Relaxed structures from a DFT study of rock-salt MgO with 4 Be for Mg in 16 formula units; one quasi-random cell, (001) film at -1% biaxial strain

They can include metastable forms, forms that only their symmetry keeps from distorting, and reference structures, such as a clean host or a free molecule. Many lattices were held, and may come from another functional. Learned potentials proposed many of the starting structures, and made any amorphous part.

A crystal, started in the rock salt structure (4 Be, 12 Mg and 16 O atoms), loosely relaxed in PBEsol while clamped as a (001) film:
32
Lattice="4.1144 4.1215 4.1236 4.241 4.2228 -4.3195 -4.0114 4.1198 -4.2274" pbc="T T T"
Be 0.67 6.803 -6.876
O 2.237 10.261 -6.435
O 0.275 8.193 -6.315
Mg 4.263 8.291 -4.358
Mg -1.866 6.222 -4.307
Mg 2.12 6.196 -4.242
Mg 0.213 8.213 -4.24
O 4.334 10.398 -4.23
O -2.104 4.164 -4.054
O 0.097 6.205 -4.096
O 2.25 8.312 -4.038
Be 2.667 8.749 -2.567
Be -1.804 4.446 -2.438
O 6.203 10.371 -2.31
Mg 2.236 4.041 -2.221
Mg 4.162 6.122 -2.214
O 4.108 8.193 -2.225
Mg 6.206 8.328 -2.195
O 2.142 10.225 -2.227
O -0.213 4.113 -2.105
O 2.145 6.026 -2.146
Mg 0.146 6.235 -2.081
Be 0.481 8.579 -0.508
Mg 2.142 6.155 -0.154
Mg 4.152 8.299 -0.172
O 4.15 6.179 -0.077
Mg 6.25 6.258 -0.134
O 6.145 8.249 -0.136
O 0.014 1.9 -0.039
O 2.062 4.078 -0.03
Mg 4.041 6.193 1.97
O 4.04 4.141 2.231

A crystal, started in the rock salt structure (4 Be, 12 Mg and 16 O atoms), loosely relaxed in PBEsol while clamped as a (001) film:
32
Lattice="4.2104 4.2002 4.133 4.145 4.1441 -4.3289 -4.1074 4.0412 -4.2368" pbc="T T T"
Be 0.499 6.712 -6.948
O 0.078 8.075 -6.385
O 2.096 10.095 -6.448
Be 2.35 8.497 -6.073
O 2.15 8.224 -4.5
Mg 2.024 6.105 -4.303
Mg 0.081 8.131 -4.304
Mg 4.167 8.24 -4.309
O 4.256 10.388 -4.298
Mg -0.061 4.086 -4.248
Mg -1.999 6.118 -4.246
O -0.009 6.121 -4.148
O 6.146 10.381 -2.401
Mg 4.119 6.056 -2.263
O 4.054 8.148 -2.283
O 2.086 10.192 -2.286
Mg 2.15 4.002 -2.242
O 2.091 5.993 -2.232
Mg 6.134 8.309 -2.229
O -0.201 4.069 -2.107
Mg 0.089 6.198 -2.14
Be 2.603 8.713 -2.02
Be 0.464 8.533 -0.655
O 2.077 8.293 -0.509
Mg 2.14 6.176 -0.233
O 6.125 8.253 -0.18
O 0.011 1.845 -0.081
O 4.142 6.18 -0.11
Mg 6.256 6.269 -0.087
O 2.041 4.073 -0.047
Mg 4.08 6.237 1.934
O 4.035 4.19 2.114

A crystal, started in the rock salt structure (4 Be, 12 Mg and 16 O atoms), relaxed in PBEsol while clamped as a (001) film:
32
Lattice="4.1333 4.1215 4.1294 4.2221 4.2228 -4.3254 -4.0303 4.1199 -4.2332" pbc="T T T"
O 0.352 8.305 -6.615
Be 1.878 7.865 -6.217
O 2.225 8.285 -4.719
O 0.152 6.155 -4.483
Mg 2.296 10.296 -4.47
Mg 0.227 8.275 -4.368
O 2.453 4.186 -4.259
Mg 2.324 6.256 -4.345
Mg -1.976 6.125 -4.229
Be 4.119 11.998 -4.011
O 0.326 8.252 -2.353
Mg 4.332 6.337 -2.32
O 2.205 6.377 -2.252
O 4.392 8.446 -2.269
O 2.405 10.342 -2.295
O -1.86 2.149 -2.15
O 0.278 4.163 -2.24
Mg 2.256 4.169 -2.163
Mg 0.081 6.148 -2.245
Mg 0.203 2.099 -2.118
Be 3.846 9.858 -1.906
Be 1.77 7.91 -1.811
O 2.203 8.23 -0.344
O 4.296 6.223 -0.185
O 0.132 6.268 -0.166
Mg 0.096 4.185 -0.101
O 2.228 4.197 -0.113
Mg 4.261 8.221 -0.116
O 0.096 2.186 -0.047
Mg 2.194 6.229 -0.041
O 2.137 2.19 2.011
Mg 2.228 4.197 2.029

A crystal, started in the rock salt structure (4 Be, 12 Mg and 16 O atoms), relaxed in r2SCAN+rVV10 while clamped as a (001) film:
32
Lattice="4.1141 4.1011 4.106 4.2085 4.2053 -4.3091 -4.0085 4.0997 -4.2124" pbc="T T T"
O 0.354 8.271 -6.586
Be 1.87 7.822 -6.183
O 2.221 8.245 -4.697
O 0.158 6.128 -4.46
Mg 2.292 10.245 -4.46
Mg 0.231 8.238 -4.351
Mg 2.323 6.227 -4.328
O 2.436 4.167 -4.242
Mg -1.962 6.098 -4.21
Be 4.087 11.927 -3.983
Mg 4.318 6.311 -2.317
O 0.329 8.213 -2.346
O 4.382 8.409 -2.269
O 2.402 10.303 -2.293
O 0.28 4.144 -2.23
Mg 2.246 4.157 -2.151
Mg 0.083 6.118 -2.243
O 2.199 6.34 -2.245
O -1.846 2.139 -2.141
Mg 0.208 2.092 -2.112
Be 3.82 9.797 -1.896
Be 1.757 7.864 -1.8
O 2.218 8.194 -0.359
O 0.136 6.242 -0.173
O 4.283 6.194 -0.19
O 0.099 2.177 -0.051
Mg 0.101 4.167 -0.105
O 2.221 4.179 -0.114
Mg 4.258 8.183 -0.121
Mg 2.193 6.204 -0.046
O 2.128 2.181 1.999
Mg 2.221 4.179 2.013

A crystal, started in the rock salt structure (4 Be, 12 Mg and 16 O atoms), relaxed in LDA while clamped as a (001) film:
32
Lattice="4.0816 4.0727 4.0806 4.1602 4.1652 -4.2618 -3.9875 4.0709 -4.1772" pbc="T T T"
O 0.329 8.201 -6.513
Be 1.859 7.784 -6.139
O 2.19 8.182 -4.641
O 0.142 6.081 -4.417
Mg 2.257 10.173 -4.394
Mg 2.277 6.176 -4.285
Mg 0.213 8.172 -4.313
O 2.409 4.13 -4.202
Mg -1.958 6.056 -4.175
Be 4.075 11.87 -3.962
Mg 4.266 6.251 -2.279
O 0.308 8.149 -2.313
O 2.36 10.21 -2.253
O 0.26 4.107 -2.205
Mg 0.075 6.074 -2.211
O 2.169 6.294 -2.212
O 4.319 8.334 -2.227
O -1.849 2.121 -2.119
Mg 0.193 2.067 -2.091
Mg 2.223 4.115 -2.135
Be 3.804 9.752 -1.884
Be 1.749 7.823 -1.787
O 2.151 8.128 -0.316
O 4.232 6.144 -0.172
O 0.125 6.193 -0.152
Mg 0.088 4.132 -0.095
O 2.191 4.137 -0.106
Mg 4.198 8.122 -0.11
O 0.09 2.148 -0.045
Mg 2.158 6.147 -0.037
O 2.108 2.154 1.991
Mg 2.199 4.144 2.009
